Relaxed surfaces of LaPt3 (Pm-3m)

Miller indices refer to the conventional cell with roughly a = 4.1 Å. A slab's termination, or an adsorbate's site, needn't be the most stable one. Unless it was free, the lattice is the bulk crystal's, which may come from another functional.

A (221) slab (16 La and 48 Pt atoms), relaxed in r2SCAN with the first 24 atoms held:
64
Lattice="9.4231 0 0 -3.7692 11.3077 0 0 0 26.1753" pbc="T T F"
Pt 4.712 0 11.332
Pt 3.769 2.827 11.332
Pt 2.827 5.654 11.332
Pt 1.885 8.481 11.332
La 1.885 0.628 12.034
Pt 0.942 3.455 12.034
La 0 6.282 12.034
Pt -0.942 9.109 12.034
Pt 8.481 1.256 12.736
Pt 7.538 4.083 12.736
Pt 6.596 6.91 12.736
Pt 5.654 9.737 12.736
La 5.654 1.885 13.439
Pt 4.712 4.712 13.439
La 3.769 7.538 13.439
Pt 2.827 10.365 13.439
Pt 2.827 2.513 14.141
Pt 1.885 5.34 14.141
Pt 0.942 8.167 14.141
Pt 0 10.994 14.141
Pt 0.942 0.314 14.844
La 0 3.141 14.844
Pt -0.942 5.968 14.844
La -1.885 8.795 14.844
La 7.521 2.513 7.754
La 5.633 8.16 7.752
Pt 6.478 5.308 8.08
Pt 4.599 10.957 8.078
Pt 5.712 0.43 8.641
Pt 4.827 3.102 8.635
Pt 3.824 6.073 8.645
Pt 2.93 8.749 8.642
La 1.982 3.811 9.029
La 0.096 9.457 9.028
Pt 2.932 0.984 9.306
Pt 1.036 6.639 9.302
Pt 0.13 1.643 9.739
Pt -0.806 4.421 9.732
Pt -1.764 7.3 9.738
Pt -2.684 10.083 9.739
Pt 6.785 2.267 10.644
Pt 4.9 7.916 10.632
La 5.697 5.045 10.706
La 3.811 10.695 10.696
Pt 7.673 0.744 15.428
Pt 4.692 9.486 15.395
Pt 6.637 3.952 15.53
Pt 5.657 6.538 15.576
Pt 2.721 7.236 16.21
Pt 2.952 1.106 16.415
La 3.762 4.261 16.431
La 1.829 10.091 16.496
Pt 5.486 1.685 16.65
Pt 1.026 5.173 16.822
Pt 0.064 7.676 16.866
Pt 7.963 2.371 17.501
Pt -0.923 10.084 17.505
Pt 1.183 2.661 17.563
Pt -2.433 7.99 17.729
Pt 4.42 8.544 17.76
La -3.628 11.124 17.807
La -1.383 5.329 18.237
Pt 5.165 6.111 18.281
Pt 5.824 3.623 18.477

A (111) slab (6 La and 18 Pt atoms), relaxed in r2SCAN:
24
Lattice="5.9597 0 0 2.9798 5.1612 0 0 0 27.8051" pbc="T T F"
La 5.96 3.441 7.564
Pt 1.486 0.858 7.944
Pt 4.473 0.858 7.944
Pt 2.98 3.445 7.944
Pt 5.96 1.773 10.229
Pt 4.515 4.275 10.229
Pt 7.404 4.275 10.229
La 2.98 1.72 10.308
La 0 0 12.638
Pt 4.487 2.59 12.714
Pt 7.432 2.59 12.714
Pt 5.96 5.141 12.714
Pt 1.473 0.85 15.091
Pt 4.487 0.85 15.091
Pt 2.98 3.461 15.091
La 5.96 3.441 15.167
La 2.98 1.72 17.497
Pt 5.96 1.668 17.576
Pt 4.425 4.327 17.576
Pt 7.495 4.327 17.576
Pt 4.473 2.583 19.861
Pt 7.446 2.583 19.861
Pt 5.96 5.157 19.861
La 0 0 20.241

A (210) slab (14 La and 42 Pt atoms), relaxed in r2SCAN:
56
Lattice="8.4282 0 0 0 9.4231 0 0 0 28.8323" pbc="T T F"
Pt 8.354 8.873 8.089
La 4.141 1.808 8.648
La 8.357 2.237 8.608
Pt 1.662 6.93 8.699
Pt 6.607 6.94 8.695
Pt 2.826 4.673 9.344
Pt 5.464 4.675 9.346
Pt 2.057 0.087 9.571
Pt 6.223 0.091 9.572
Pt 8.352 4.856 9.669
La 4.136 7.392 10.253
Pt 1.979 2.592 10.633
Pt 6.304 2.593 10.635
La 8.351 7.645 10.851
Pt 4.138 0.801 11.418
Pt 8.356 1.038 11.621
Pt 1.979 5.713 11.748
Pt 6.297 5.715 11.754
La 4.139 3.79 12.312
Pt 2.164 8.5 12.536
Pt 6.108 8.5 12.536
La 8.354 3.764 12.597
Pt 2.08 1.875 13.448
Pt 6.196 1.873 13.445
Pt 4.136 6.614 13.352
Pt 8.353 6.57 13.655
La 8.351 0.003 14.386
Pt 2.032 4.713 14.415
Pt 6.246 4.71 14.417
La 4.137 9.42 14.447
Pt 4.139 2.853 15.177
Pt 1.982 7.55 15.387
Pt 6.294 7.548 15.385
Pt 8.35 2.81 15.481
La 4.14 5.659 16.235
Pt 1.894 0.923 16.296
Pt 6.379 0.923 16.296
La 8.353 5.633 16.52
Pt 2.083 3.708 17.079
Pt 6.193 3.71 17.084
Pt 4.142 8.385 17.211
Pt 8.352 8.622 17.414
La 4.137 1.778 17.982
Pt 2.09 6.83 18.197
Pt 6.193 6.831 18.199
La 8.351 2.031 18.58
Pt 4.138 4.567 19.164
Pt 2.008 9.332 19.26
Pt 6.271 9.336 19.262
Pt 1.25 4.748 19.486
Pt 7.04 4.751 19.488
Pt 2.393 2.483 20.137
Pt 5.877 2.493 20.133
La 4.143 7.186 20.225
La 8.355 7.615 20.185
Pt 4.14 0.55 20.743

A (211) slab (14 La and 42 Pt atoms), relaxed in r2SCAN with the first 20 atoms held:
56
Lattice="7.2991 0 0 0 11.9193 0 0 0 27.6828" pbc="T T F"
Pt 2.433 1.49 12.121
Pt 2.433 4.47 12.121
Pt 2.433 7.45 12.121
Pt 2.433 10.429 12.121
La 4.866 0 12.981
Pt 4.866 2.98 12.981
La 4.866 5.96 12.981
Pt 4.866 8.939 12.981
Pt 0 1.49 13.841
Pt 0 4.47 13.841
Pt 0 7.45 13.841
Pt 0 10.429 13.841
Pt 2.433 0 14.702
La 2.433 2.98 14.702
Pt 2.433 5.96 14.702
La 2.433 8.939 14.702
Pt 4.866 1.49 15.562
Pt 4.866 4.47 15.562
Pt 4.866 7.45 15.562
Pt 4.866 10.429 15.562
La 5.105 2.924 7.912
Pt 0.48 1.947 8.23
Pt 0.027 9.497 8.495
Pt 0.087 4.505 8.744
Pt 6.613 6.995 8.951
Pt 6.342 11.886 9.174
La 2.375 6.204 9.27
La 2.32 11.915 9.347
Pt 2.568 3.241 9.387
Pt 2.37 9.053 9.571
Pt 4.889 4.723 10.179
Pt 4.623 1.675 10.391
Pt 4.568 7.618 10.397
Pt 4.647 10.329 10.37
La 7.285 2.917 11.18
La 7.22 8.934 11.234
Pt 0.101 5.896 11.346
Pt 0.175 0.002 11.499
Pt 7.126 8.939 16.188
Pt 7.198 2.919 16.334
La 0.078 5.957 16.444
La 0.015 11.851 16.509
Pt 2.728 4.647 17.281
Pt 2.651 7.359 17.32
Pt 2.675 10.608 17.294
Pt 2.409 1.741 17.5
Pt 4.93 6.079 18.112
Pt 4.729 0.255 18.293
La 4.982 8.936 18.341
La 4.923 3.224 18.401
Pt 0.953 8.913 18.517
Pt 0.685 4.02 18.732
Pt 7.211 1.526 18.931
Pt 7.273 6.52 19.188
Pt 6.819 10.892 19.465
La 2.196 11.869 19.771
